Relaxed surfaces of GeNNa (R3m)

Miller indices refer to the conventional cell with roughly a = 3.0 Å, c = 15.3 Å. A slab's termination, or an adsorbate's site, needn't be the most stable one. Unless it was free, the lattice is the bulk crystal's, which may come from another functional.

A (01-12) slab (6 Ge, 6 N and 6 Na atoms), relaxed in r2SCAN+rVV10 with the first 8 atoms held:
18
Lattice="3.0558 0 0 0 5.4916 0 0 0 29.8645" pbc="T T F"
Na 1.528 1.068 12.43
Ge 0 3.791 12.422
N 1.528 4.381 13.554
Na 0 0.218 14.936
Ge 1.528 2.941 14.928
N 0 3.531 16.06
Ge 0 2.091 17.435
Na 1.528 4.859 17.442
Ge 0 0.52 7.269
N 1.528 0.315 8.426
Na 0 1.924 9.844
Ge 1.528 4.537 9.947
N 0 5.231 11.019
N 1.528 2.665 18.55
Ge 1.528 1.273 20.006
Na 0 3.989 20.04
N 0 1.804 21.042
Na 1.528 2.009 22.725

A (11-20) slab (10 Ge, 10 N and 10 Na atoms), relaxed in r2SCAN+rVV10:
30
Lattice="5.2929 0 0 1.7643 5.2005 0 0 0 28.5712" pbc="T T F"
Na 3.115 2.745 6.678
Ge 5.279 0.903 7.207
N 1.762 1.017 7.498
Ge 4.355 5.174 8.841
N 4.444 0.7 8.92
Na 6.2 2.712 9.085
Na 3.563 2.489 10.371
N 1.8 0.821 10.488
Ge 1.826 5.089 10.472
N 4.456 0.806 11.986
Na 0.93 2.5 12.044
Ge 4.46 5.084 11.977
N 1.812 0.784 13.527
Na 3.573 2.498 13.494
Ge 1.808 5.073 13.519
N 4.458 0.784 15.045
Na 0.926 2.498 15.078
Ge 4.455 5.073 15.052
Na 3.576 2.5 16.528
N 1.81 0.806 16.585
Ge 1.814 5.084 16.595
N 4.447 0.821 18.083
Ge 4.473 5.089 18.099
Na 0.916 2.489 18.2
Na 3.553 2.712 19.486
N 1.798 0.7 19.652
Ge 7.002 5.174 19.73
N 4.409 1.017 21.073
Ge 2.633 0.903 21.364
Na 5.761 2.745 21.893

A (01-12) slab (12 Ge, 12 N and 12 Na atoms), relaxed in r2SCAN+rVV10 with the first 12 atoms held:
36
Lattice="5.4916 0 0 0 6.1117 0 0 0 28.4822" pbc="T T F"
Ge 3.791 0 12.422
Na 1.068 1.528 12.43
Ge 3.791 3.056 12.422
Na 1.068 4.584 12.43
N 4.381 1.528 13.554
N 4.381 4.584 13.554
Na 0.218 0 14.936
Ge 2.941 1.528 14.928
Na 0.218 3.056 14.936
Ge 2.941 4.584 14.928
N 3.531 0 16.06
N 3.531 3.056 16.06
Na 3.303 4.584 6.49
Na 3.32 1.528 7.225
Ge 0.548 3.09 7.343
Ge 0.548 6.077 7.343
N 0.512 1.528 8.526
N 0.536 4.584 8.602
Ge 4.634 1.528 9.939
Na 1.972 3.078 9.881
Ge 4.612 4.584 9.912
Na 1.972 6.09 9.881
N 5.227 0.002 11.053
N 5.227 3.053 11.053
Ge 2.103 3.058 17.441
Na 4.752 4.584 17.443
Ge 2.103 6.109 17.441
Na 4.857 1.528 17.469
N 2.737 1.528 18.602
N 2.617 4.584 18.564
Ge 0.979 4.584 19.694
Ge 1.577 1.528 20.126
Na 3.983 3.152 20.392
Na 3.983 6.015 20.392
N 1.132 3.08 20.8
N 1.132 6.088 20.8

A (01-12) slab (12 Ge, 12 N and 12 Na atoms), relaxed in r2SCAN+rVV10 with the first 12 atoms held:
36
Lattice="5.4916 0 0 0 6.1117 0 0 0 28.4822" pbc="T T F"
Ge 3.791 0 12.422
Na 1.068 1.528 12.43
Ge 3.791 3.056 12.422
Na 1.068 4.584 12.43
N 4.381 1.528 13.554
N 4.381 4.584 13.554
Na 0.218 0 14.936
Ge 2.941 1.528 14.928
Na 0.218 3.056 14.936
Ge 2.941 4.584 14.928
N 3.531 0 16.06
N 3.531 3.056 16.06
Na 3.332 4.584 6.654
Na 3.321 1.528 7.187
Ge 0.559 3.07 7.36
Ge 0.559 6.097 7.36
N 0.549 1.528 8.569
N 0.541 4.584 8.591
Ge 4.639 1.528 9.932
Na 1.981 3.071 9.887
Ge 4.618 4.584 9.916
Na 1.981 6.097 9.887
N 5.226 0 11.057
N 5.226 3.056 11.057
Ge 2.103 3.057 17.439
Na 4.75 4.584 17.437
Ge 2.103 6.111 17.439
Na 4.857 1.528 17.468
N 2.738 1.528 18.605
N 2.616 4.584 18.566
Ge 0.974 4.584 19.684
Ge 1.573 1.528 20.125
Na 3.985 3.149 20.384
Na 3.985 6.019 20.384
N 1.1 3.077 20.787
N 1.1 6.09 20.787

A (0001) slab (6 Ge, 6 N and 6 Na atoms), relaxed in r2SCAN+rVV10 with the first 8 atoms held:
18
Lattice="3.0558 0 0 0 5.2929 0 0 0 30.4215" pbc="T T F"
Na 0 1.764 12.61
Na 1.528 4.411 12.61
Ge 0 0 15.187
Ge 1.528 2.646 15.187
N 0 1.764 16.109
N 1.528 4.411 16.109
Na 1.528 0.882 17.811
Na 0 3.529 17.811
Na 0 0.05 7.708
Ge 0 3.514 9.94
Ge 1.528 0.887 10.019
N 0 0.001 10.913
N 1.528 2.644 10.885
Ge 1.528 4.403 20.313
Ge 0 1.785 20.413
N 0 3.553 21.211
N 1.528 0.864 21.267
Na 0 5.253 22.771

A (10-11) slab (6 Ge, 6 N and 6 Na atoms), relaxed in r2SCAN+rVV10 with the first 6 atoms held:
18
Lattice="3.0558 0 0 -1.5279 5.2748 0 0 0 29.1664" pbc="T T F"
Ge 0 0.885 12.628
N 1.528 1.942 13.344
Na 0 3.768 13.929
Ge 1.528 1.328 15.237
N 0 2.384 15.953
Na 1.528 4.21 16.538
Ge 0 0.215 7.494
N 1.528 1.223 8.123
Na 0 3.004 8.474
Ge 1.528 0.479 10.012
N 0 1.523 10.729
Na 1.528 3.329 11.274
Ge 0.001 1.794 17.877
N 1.53 2.827 18.559
Na 0.003 4.742 19.069
Ge 1.531 2.539 20.589
N 0.003 3.542 21.096
Na 1.531 5.244 21.797

A (11-23) slab (10 Ge, 10 N and 10 Na atoms), relaxed in r2SCAN+rVV10 with the first 12 atoms held:
30
Lattice="5.2929 0 0 -0.8821 5.4203 0 0 0 28.7533" pbc="T T F"
Ge 1.764 4.128 11.808
N 3.529 5.013 12.068
Na 0.882 1.226 12.548
Ge 4.411 3.698 13.274
N 0.882 4.582 13.534
Na 3.529 0.795 14.014
Ge 1.764 3.267 14.74
N 3.529 4.151 15
Na 0.882 0.364 15.479
Ge 4.411 2.836 16.206
N 0.882 3.721 16.466
Na 2.646 5.354 16.945
Na 2.863 2.677 7.065
Ge -0.079 0.838 7.442
N 1.691 0.829 7.741
Ge 1.688 5.013 8.816
N 4.395 0.285 9.089
Na 0.968 2.186 9.655
Ge 4.422 4.496 10.33
N 0.878 5.411 10.615
Na 3.555 1.639 10.933
Ge 1.762 2.442 17.696
N 3.513 3.321 17.946
Na -0.007 4.934 18.406
Ge 4.352 2.024 19.166
N 0.828 2.911 19.395
Na 2.815 4.639 20.039
N 3.397 2.299 20.792
Ge 1.611 2.255 21.002
Na 4.569 2.206 22.715

A (11-26) slab (10 Ge, 10 N and 10 Na atoms), relaxed in r2SCAN+rVV10 with the first 10 atoms held:
30
Lattice="5.2929 0 0 1.7643 6.0319 0 0 0 28.0054" pbc="T T F"
N 6.175 4.504 11.829
Ge 1.764 2.936 12.679
Na 2.646 5.972 12.691
N 3.529 3.73 13.146
Ge 4.411 2.162 13.997
Na 5.293 5.198 14.009
N 0.882 2.956 14.464
Ge 1.764 1.388 15.314
Na 2.646 4.424 15.326
N 3.529 2.182 15.781
Ge 5.173 0.745 7.591
Na 2.873 2.651 7.562
N 1.652 0.691 7.926
Ge 4.302 5.306 8.713
N 6.126 5.856 9.085
Ge 1.788 4.419 10.017
Na 0.939 1.602 10.073
N 3.519 5.248 10.53
Na 3.549 0.751 11.218
Ge 4.419 3.691 11.355
Ge 4.42 0.626 16.644
Na 5.28 3.639 16.601
N 0.878 1.434 17.133
Ge 3.517 5.833 17.882
Na 2.679 2.859 18.041
N 3.487 0.59 18.424
Na 5.383 1.84 19.427
Ge 6.044 5.219 19.54
N 2.544 5.503 19.479
Na 3.743 5.162 21.345

A (0001) slab (9 Ge, 9 N and 9 Na atoms), relaxed in r2SCAN+rVV10 with the first 12 atoms held:
27
Lattice="5.2929 0 0 2.6464 4.5837 0 0 0 30.4215" pbc="T T F"
Na 1.764 0 12.61
Na 4.411 1.528 12.61
Na 1.764 3.056 12.61
Ge 0 0 15.187
Ge 2.646 1.528 15.187
Ge 5.293 3.056 15.187
N 1.764 0 16.109
N 4.411 1.528 16.109
N 1.764 3.056 16.109
Na 3.529 0 17.811
Na 0.882 1.528 17.811
Na 3.529 3.056 17.811
Na 0 0 7.732
Ge 3.525 0 10
Ge 0.884 1.531 10
Ge 3.53 3.053 10
N 2.646 1.528 10.922
N 5.293 3.056 10.922
N 0 0 10.962
Ge 1.741 0 20.392
Ge 4.422 1.508 20.392
Ge 1.776 3.076 20.392
N 3.512 0 21.301
N 0.89 1.542 21.301
N 3.537 3.042 21.301
Na 2.646 1.528 22.857
Na 5.293 3.056 22.857
